Relaxed structures from a DFT study of acetylacetone (enol) adsorbed on bare CoSi2(111), ending in a Si-Co-Si trilayer

They can include metastable forms and reference structures, such as a clean host or a free molecule. Learned potentials proposed many of the starting structures, and made any amorphous part.

A slab (C5Co27H8O2Si54), relaxed in r2SCAN+rVV10 with the first 27 atoms held:
96
Lattice="11.2586 0 0 -5.6293 9.7502 0 0 0 29" pbc="T T F"
Si 0 0 5
Si 3.753 0 5
Si 7.506 0 5
Si -1.876 3.25 5
Si 1.876 3.25 5
Si 5.629 3.25 5
Si -3.753 6.5 5
Si 0 6.5 5
Si 3.753 6.5 5
Co 0 2.167 5.766
Co 3.753 2.167 5.766
Co 7.506 2.167 5.766
Co -1.876 5.417 5.766
Co 1.876 5.417 5.766
Co 5.629 5.417 5.766
Co -3.753 8.667 5.766
Co 0 8.667 5.766
Co 3.753 8.667 5.766
Si 1.876 1.083 6.532
Si 5.629 1.083 6.532
Si 9.382 1.083 6.532
Si 0 4.333 6.532
Si 3.753 4.333 6.532
Si 7.506 4.333 6.532
Si -1.876 7.583 6.532
Si 1.876 7.583 6.532
Si 5.629 7.583 6.532
Si 0 2.181 8.049
Si 3.767 2.175 8.049
Si 7.504 2.176 8.038
Si -1.87 5.408 8.039
Si 1.884 5.42 8.044
Si 5.629 5.401 8.039
Si -3.746 8.669 8.046
Si 0.008 8.662 8.037
Si 3.749 8.66 8.037
Co 5.64 1.084 8.841
Co 9.379 1.089 8.845
Co 7.51 4.331 8.836
Co -1.871 7.574 8.829
Co 1.883 7.588 8.841
Co 5.632 7.569 8.829
Co 1.885 1.103 8.869
Co 0.009 4.335 8.85
Co 3.757 4.327 8.852
Si 5.626 9.744 9.512
Si 5.634 3.248 9.619
Si -1.872 3.252 9.609
Si -3.746 6.491 9.615
Si 0.006 6.504 9.622
Si 3.755 6.494 9.63
Si -1.864 9.745 9.57
Si 1.879 9.748 9.631
Si 1.88 3.267 9.655
Si 5.666 1.071 11.133
Si 9.362 1.077 11.149
Si 7.508 4.319 11.125
Si -0.009 4.351 11.143
Si 5.637 7.538 11.114
Si -1.87 7.571 11.114
Si 1.887 7.606 11.116
Si 1.882 1.151 11.185
Si 3.746 4.325 11.151
Co 3.756 0.007 11.845
Co 5.633 9.726 11.764
Co 7.512 0.001 11.945
Co -1.853 3.243 11.9
Co 5.619 3.237 11.914
Co -0.004 6.511 11.921
Co 3.774 6.493 11.936
Co 7.511 6.48 11.912
Co 1.835 3.337 12.058
Si 1.883 5.527 12.502
Si -3.748 8.643 12.453
Si 3.767 8.658 12.543
Si -0.015 2.099 12.585
Si 3.772 2.139 12.565
Si 7.507 2.182 12.582
Si -1.885 5.419 12.557
Si 5.646 5.41 12.583
Si -0.012 8.67 12.557
C 1.542 3.067 14.094
O 0.511 2.015 14.204
C 2.911 2.544 14.45
H 3.616 3.334 14.709
H 0.151 4.591 14.749
H 1.323 0.875 14.94
C 1.099 4.149 15.062
C 3.121 1.341 15.158
H 1.84 4.948 15.151
O 2.161 0.48 15.342
H 5.242 1.559 15.28
H -0.996 9.644 15.486
C 4.443 0.947 15.696
H 0.956 3.695 16.05
H 4.426 1.071 16.784

A slab (C5Co27H8O2Si54), relaxed in r2SCAN+rVV10 with the first 27 atoms held:
96
Lattice="11.2586 0 0 -5.6293 9.7502 0 0 0 29" pbc="T T F"
Si 0 0 5
Si 3.753 0 5
Si 7.506 0 5
Si -1.876 3.25 5
Si 1.876 3.25 5
Si 5.629 3.25 5
Si -3.753 6.5 5
Si 0 6.5 5
Si 3.753 6.5 5
Co 0 2.167 5.766
Co 3.753 2.167 5.766
Co 7.506 2.167 5.766
Co -1.876 5.417 5.766
Co 1.876 5.417 5.766
Co 5.629 5.417 5.766
Co -3.753 8.667 5.766
Co 0 8.667 5.766
Co 3.753 8.667 5.766
Si 1.876 1.083 6.532
Si 5.629 1.083 6.532
Si 9.382 1.083 6.532
Si 0 4.333 6.532
Si 3.753 4.333 6.532
Si 7.506 4.333 6.532
Si -1.876 7.583 6.532
Si 1.876 7.583 6.532
Si 5.629 7.583 6.532
Si -0.001 2.186 8.034
Si 3.753 2.173 8.034
Si 7.525 2.151 8.037
Si 1.887 5.413 8.036
Si 5.616 5.409 8.034
Si -3.748 8.677 8.045
Si 3.728 8.664 8.035
Si -1.85 5.408 8.05
Si 0.014 8.658 8.051
Co 1.867 1.097 8.831
Co 5.644 1.08 8.837
Co 9.398 1.078 8.829
Co 3.76 4.325 8.839
Co 7.516 4.318 8.832
Co 5.613 7.595 8.82
Co 0.019 4.345 8.864
Co -1.859 7.574 8.915
Co 1.866 7.568 8.87
Si 3.756 0.024 9.526
Si 7.48 6.485 9.46
Si 0.003 0.005 9.627
Si -1.86 3.246 9.601
Si 5.636 3.248 9.618
Si 1.887 3.253 9.645
Si 3.756 6.494 9.624
Si 1.892 9.747 9.6
Si 0.023 6.481 9.709
Si 1.867 1.106 11.111
Si 5.666 1.114 11.134
Si 9.408 1.079 11.115
Si 3.789 4.312 11.106
Si 7.523 4.298 11.137
Si 5.613 7.605 11.102
Si 0.03 4.328 11.163
Si 1.893 7.578 11.169
Si -1.77 7.552 11.252
Co -3.74 6.513 11.698
Co 3.761 0.027 11.783
Co 0.01 0.005 11.942
Co 7.528 0.002 11.88
Co 5.657 3.249 11.933
Co -1.846 3.25 11.884
Co 3.786 6.513 11.926
Co 1.887 3.231 11.964
Co 0.081 6.44 12.065
Si -3.743 8.672 12.419
Si 3.775 2.168 12.544
Si 2.046 5.337 12.543
Si 5.659 5.428 12.479
Si -0.001 2.156 12.591
Si 7.542 2.164 12.568
Si -1.961 5.387 12.595
Si 3.771 8.678 12.573
Si -0.012 8.762 12.583
O 0.394 6.669 14.134
O -2.008 5.617 14.29
C -0.163 8.015 14.414
H -0.194 6.013 14.554
H 6.788 6.506 14.859
C -2.363 6.811 14.895
C -1.551 7.884 14.922
H 1.763 8.738 15.049
C 0.736 8.714 15.413
H -1.925 8.758 15.444
H 0.399 9.745 15.543
C -3.681 6.745 15.58
H -3.923 7.686 16.071
H 7.588 5.939 16.319
H 0.701 8.207 16.382

A slab (C5Co27H8O2Si54), relaxed in r2SCAN+rVV10 with the first 27 atoms held:
96
Lattice="11.2586 0 0 -5.6293 9.7502 0 0 0 29" pbc="T T F"
Si 0 0 5
Si 3.753 0 5
Si 7.506 0 5
Si -1.876 3.25 5
Si 1.876 3.25 5
Si 5.629 3.25 5
Si -3.753 6.5 5
Si 0 6.5 5
Si 3.753 6.5 5
Co 0 2.167 5.766
Co 3.753 2.167 5.766
Co 7.506 2.167 5.766
Co -1.876 5.417 5.766
Co 1.876 5.417 5.766
Co 5.629 5.417 5.766
Co -3.753 8.667 5.766
Co 0 8.667 5.766
Co 3.753 8.667 5.766
Si 1.876 1.083 6.532
Si 5.629 1.083 6.532
Si 9.382 1.083 6.532
Si 0 4.333 6.532
Si 3.753 4.333 6.532
Si 7.506 4.333 6.532
Si -1.876 7.583 6.532
Si 1.876 7.583 6.532
Si 5.629 7.583 6.532
Si 0.01 2.16 8.05
Si 3.768 2.168 8.043
Si 7.5 2.163 8.041
Si -1.877 5.424 8.041
Si 1.893 5.423 8.041
Si 5.625 5.419 8.032
Si 3.755 8.649 8.041
Si -3.747 8.653 8.043
Si 0.008 8.662 8.039
Co 1.888 1.076 8.85
Co 5.638 1.076 8.85
Co 9.384 1.071 8.844
Co 0.011 4.338 8.844
Co 3.764 4.337 8.84
Co 7.495 4.339 8.829
Co -1.866 7.58 8.849
Co 5.631 7.572 8.84
Co 1.882 7.58 8.854
Si -1.878 3.251 9.527
Si 1.887 3.25 9.593
Si 5.631 3.245 9.632
Si -3.749 6.501 9.632
Si 0.009 6.504 9.646
Si -5.624 9.741 9.594
Si -1.861 9.741 9.64
Si 1.877 9.74 9.646
Si 3.758 6.497 9.65
Si 5.646 1.072 11.14
Si 3.774 4.338 11.13
Si 7.484 4.346 11.115
Si -1.859 7.575 11.14
Si 1.891 7.575 11.148
Si 5.636 7.564 11.13
Si 1.912 1.063 11.154
Si 9.39 1.062 11.154
Si 0.023 4.337 11.154
Co 9.374 3.255 11.781
Co 1.894 3.237 11.874
Co 5.638 3.253 11.93
Co 7.508 6.492 11.93
Co -5.609 9.742 11.876
Co -1.853 9.737 11.941
Co 0.016 6.491 11.952
Co 3.767 6.492 11.955
Co 1.892 9.741 11.953
Si -0.002 2.168 12.541
Si 7.513 2.174 12.531
Si -1.879 5.408 12.529
Si 3.772 2.163 12.552
Si 1.893 5.401 12.579
Si 5.638 5.412 12.607
Si -3.74 8.652 12.552
Si 0.012 8.66 12.607
Si 3.775 8.66 12.58
O -0.328 2.364 14.275
H 1.361 0.375 14.795
H 2.24 1.875 14.787
H -1.84 3.252 14.777
C 1.5 1.304 15.371
C 0.239 2.044 15.402
O 8.978 3.523 15.614
H 1.886 1.085 16.363
C -0.395 2.431 16.589
C -1.584 3.131 16.656
H 0.082 2.165 17.52
C 9.048 3.522 17.943
H 8.042 3.099 17.999
H -2.323 4.608 17.974
H -1.624 3.189 18.794

A slab (C5Co27H8O2Si54), relaxed in r2SCAN+rVV10 with the first 27 atoms held:
96
Lattice="11.2586 0 0 -5.6293 9.7502 0 0 0 29" pbc="T T F"
Si 0 0 5
Si 3.753 0 5
Si 7.506 0 5
Si -1.876 3.25 5
Si 1.876 3.25 5
Si 5.629 3.25 5
Si -3.753 6.5 5
Si 0 6.5 5
Si 3.753 6.5 5
Co 0 2.167 5.766
Co 3.753 2.167 5.766
Co 7.506 2.167 5.766
Co -1.876 5.417 5.766
Co 1.876 5.417 5.766
Co 5.629 5.417 5.766
Co -3.753 8.667 5.766
Co 0 8.667 5.766
Co 3.753 8.667 5.766
Si 1.876 1.083 6.532
Si 5.629 1.083 6.532
Si 9.382 1.083 6.532
Si 0 4.333 6.532
Si 3.753 4.333 6.532
Si 7.506 4.333 6.532
Si -1.876 7.583 6.532
Si 1.876 7.583 6.532
Si 5.629 7.583 6.532
Si 0.01 2.157 8.036
Si 3.746 2.155 8.031
Si 7.522 2.157 8.042
Si 1.85 5.407 8.041
Si 5.646 5.417 8.048
Si -3.747 8.676 8.031
Si 0.02 8.654 8.033
Si 3.756 8.698 8.041
Si -1.865 5.407 8.05
Co 1.889 1.073 8.836
Co 5.64 1.062 8.827
Co 3.742 4.34 8.809
Co -1.859 7.581 8.835
Co 1.89 7.578 8.821
Co 5.63 7.598 8.819
Co 9.391 1.114 8.888
Co -0.021 4.31 8.877
Co 7.537 4.315 8.942
Si 5.602 3.229 9.48
Si -3.747 6.527 9.516
Si 0.009 0.004 9.636
Si 1.881 3.24 9.606
Si 0.014 6.495 9.585
Si 3.762 6.504 9.596
Si -1.865 9.745 9.62
Si 1.89 9.74 9.601
Si -1.843 3.235 9.759
Si 5.636 1.037 11.114
Si 1.923 1.058 11.103
Si 3.758 4.342 11.088
Si -1.84 7.609 11.133
Si 1.91 7.583 11.103
Si 5.639 7.601 11.1
Si 9.411 1.097 11.196
Si 0.011 4.31 11.188
Si 7.635 4.271 11.284
Co 5.644 3.248 11.708
Co -3.732 6.495 11.772
Co 1.922 3.255 11.897
Co 0.024 6.491 11.859
Co 3.778 6.504 11.898
Co -5.608 9.727 11.943
Co -1.845 9.742 11.941
Co 1.903 9.743 11.884
Co -1.753 3.21 12.264
Si 5.637 5.42 12.413
Si 0.174 2.08 12.527
Si 3.785 2.174 12.499
Si 1.917 5.431 12.508
Si -3.733 8.65 12.537
Si 0.037 8.647 12.55
Si 7.418 2.128 12.581
Si -1.862 5.51 12.61
Si 3.768 8.647 12.57
C 8.938 2.776 14.321
C -1.513 3.933 14.328
O -2.096 5.218 14.279
C 7.453 2.687 14.483
H 9.453 1.861 14.601
H 0.506 4.626 14.618
H 7.47 4.625 14.654
O 6.83 3.903 14.793
C -0.222 3.957 15.081
H 7.426 0.656 15.216
H 0.223 2.968 15.185
H 5.894 1.527 15.374
C 6.979 1.623 15.446
H -0.449 4.355 16.076
H 7.236 1.915 16.469

The free adsorbate (C5H8O2), relaxed in r2SCAN+rVV10:
15
C5H8O2
C -1.525 2.054 -0.311
C -1.107 0.616 -0.203
O -1.987 -0.272 -0.296
C 0.262 0.283 0.018
C 0.626 -1.04 0.133
C 2.018 -1.504 0.363
O -0.267 -1.996 0.043
H -2.103 2.318 0.577
H -2.185 2.174 -1.17
H -0.677 2.731 -0.394
H 1.011 1.056 0.093
H 2.321 -2.166 -0.451
H 2.712 -0.67 0.431
H 2.061 -2.09 1.283
H -1.161 -1.495 -0.115

A slab (C5Co27H8O2Si54), relaxed in rev-vdW-DF2 with the first 27 atoms held:
96
Lattice="11.3464 0 0 -5.6732 9.8263 0 0 0 29.2262" pbc="T T F"
Si 0 0 5.039
Si 3.782 0 5.039
Si 7.564 0 5.039
Si -1.891 3.275 5.039
Si 1.891 3.275 5.039
Si 5.673 3.275 5.039
Si -3.782 6.551 5.039
Si 0 6.551 5.039
Si 3.782 6.551 5.039
Co 0 2.184 5.811
Co 3.782 2.184 5.811
Co 7.565 2.184 5.811
Co -1.891 5.459 5.811
Co 1.891 5.459 5.811
Co 5.673 5.459 5.811
Co -3.782 8.735 5.811
Co 0 8.735 5.811
Co 3.782 8.735 5.811
Si 1.891 1.091 6.583
Si 5.673 1.091 6.583
Si 9.455 1.091 6.583
Si 0 4.367 6.583
Si 3.782 4.367 6.583
Si 7.564 4.367 6.583
Si -1.891 7.642 6.583
Si 1.891 7.642 6.583
Si 5.673 7.642 6.583
Si -0.001 2.199 8.112
Si 3.797 2.192 8.112
Si 7.562 2.195 8.099
Si 5.672 5.441 8.101
Si -1.885 5.451 8.101
Si 1.899 5.461 8.105
Si -3.774 8.739 8.109
Si 0.008 8.728 8.1
Si 3.779 8.726 8.1
Co 1.899 1.117 8.943
Co 5.685 1.092 8.909
Co 9.451 1.098 8.912
Co 0.009 4.37 8.922
Co 3.784 4.359 8.927
Co 7.568 4.367 8.908
Co -1.887 7.633 8.901
Co 1.899 7.645 8.914
Co 5.678 7.624 8.899
Si 5.67 9.819 9.593
Si -1.886 3.277 9.692
Si 5.679 3.272 9.704
Si -3.774 6.541 9.705
Si 3.786 6.544 9.716
Si 0.006 6.557 9.709
Si -1.878 9.822 9.657
Si 1.893 9.823 9.712
Si 1.893 3.294 9.751
Si 5.713 1.076 11.218
Si 9.43 1.08 11.231
Si 7.568 4.349 11.219
Si -0.008 4.388 11.235
Si 3.772 4.36 11.246
Si -1.886 7.635 11.208
Si 5.684 7.597 11.205
Si 1.903 7.666 11.208
Si 1.895 1.164 11.28
Co 3.783 0.012 11.949
Co 5.675 9.8 11.86
Co 7.569 -0.001 12.045
Co -1.861 3.262 12.001
Co 5.661 3.26 12.015
Co 3.808 6.544 12.039
Co 7.571 6.529 12.021
Co -0.005 6.565 12.024
Co 1.846 3.37 12.177
Si 1.899 5.579 12.636
Si -3.777 8.712 12.596
Si -0.017 2.103 12.704
Si 3.8 2.156 12.685
Si 7.567 2.197 12.716
Si -1.899 5.459 12.69
Si 5.692 5.45 12.716
Si -0.016 8.741 12.697
Si 3.796 8.729 12.679
C 1.556 3.092 14.231
O 0.529 2.03 14.335
C 2.926 2.58 14.603
H 3.637 3.38 14.847
H 0.143 4.625 14.859
H 1.345 0.88 15.067
C 1.095 4.185 15.187
C 3.15 1.374 15.305
H 1.839 4.992 15.279
O 2.197 0.484 15.47
H 5.269 1.669 15.495
H -0.947 9.785 15.531
C 4.481 0.987 15.84
H 0.942 3.736 16.186
H 4.444 1.001 16.941

A slab (C5Co27H8O2Si54), relaxed in vdW-DF2 with the first 27 atoms held:
96
Lattice="11.6053 0 0 -5.8027 10.0505 0 0 0 29.8932" pbc="T T F"
Si 0 0 5.154
Si 3.869 0 5.154
Si 7.737 0 5.154
Si -1.934 3.35 5.154
Si 1.934 3.35 5.154
Si 5.802 3.35 5.154
Si -3.869 6.7 5.154
Si 0 6.7 5.154
Si 3.869 6.7 5.154
Co 0 2.234 5.944
Co 3.869 2.234 5.944
Co 7.737 2.234 5.944
Co -1.934 5.584 5.944
Co 1.934 5.584 5.944
Co 5.802 5.584 5.944
Co -3.869 8.934 5.944
Co 0 8.934 5.944
Co 3.869 8.934 5.944
Si 1.934 1.116 6.733
Si 5.802 1.116 6.733
Si 9.671 1.116 6.733
Si 0 4.466 6.733
Si 3.869 4.466 6.733
Si 7.737 4.466 6.733
Si -1.934 7.817 6.733
Si 1.934 7.817 6.733
Si 5.802 7.817 6.733
Si 0.005 2.246 8.291
Si 3.892 2.241 8.28
Si 7.724 2.248 8.278
Si -1.915 5.576 8.293
Si 1.951 5.587 8.277
Si 5.783 5.554 8.278
Si 0.016 8.938 8.278
Si 3.87 8.916 8.28
Si -3.844 8.955 8.295
Co 5.816 1.121 9.115
Co 9.661 1.12 9.106
Co 3.857 4.448 9.138
Co 7.726 4.474 9.11
Co -1.917 7.818 9.113
Co 1.946 7.815 9.12
Co 5.82 7.791 9.092
Co 1.95 1.157 9.185
Co 0.036 4.46 9.166
Si 5.791 10.035 9.761
Si 9.664 3.352 9.856
Si -3.85 6.697 9.93
Si 3.881 6.689 9.945
Si -1.908 10.049 9.932
Si 1.929 10.046 9.94
Si 5.804 3.35 9.969
Si 0.014 6.712 9.952
Si 1.949 3.371 10.07
Si 5.845 1.112 11.476
Si 9.642 1.1 11.494
Si 3.845 4.461 11.514
Si 7.728 4.458 11.48
Si -1.9 7.824 11.482
Si 1.966 7.839 11.476
Si 5.829 7.776 11.462
Si 1.978 1.22 11.595
Si 0.051 4.489 11.555
Co -5.773 10.04 12.062
Co -1.903 3.351 12.185
Co 3.885 0.017 12.289
Co 7.75 0.004 12.314
Co 5.788 3.36 12.341
Co -3.851 6.688 12.29
Co 0.028 6.723 12.315
Co 3.918 6.7 12.31
Co 1.927 3.431 12.653
Si -3.846 8.907 12.913
Si -0.036 2.163 12.961
Si 3.938 2.189 13.046
Si 7.738 2.253 13.014
Si -1.932 5.604 12.967
Si 5.845 5.602 13.05
Si 1.975 5.725 13.018
Si 3.897 8.937 12.966
Si -0.002 8.951 13.051
O 0.213 2.06 14.644
C 1.349 3.042 14.774
H -0.027 4.712 15.128
H 0.915 0.602 15.427
C 2.541 2.42 15.425
C 0.803 4.201 15.618
H 3.326 3.123 15.679
O 1.716 0.185 15.827
H 1.584 4.933 15.835
C 2.68 1.152 15.926
H -1.476 9.845 16.034
C 3.922 0.642 16.597
H 0.436 3.793 16.568
H 4.686 1.417 16.66
H 3.688 0.283 17.602
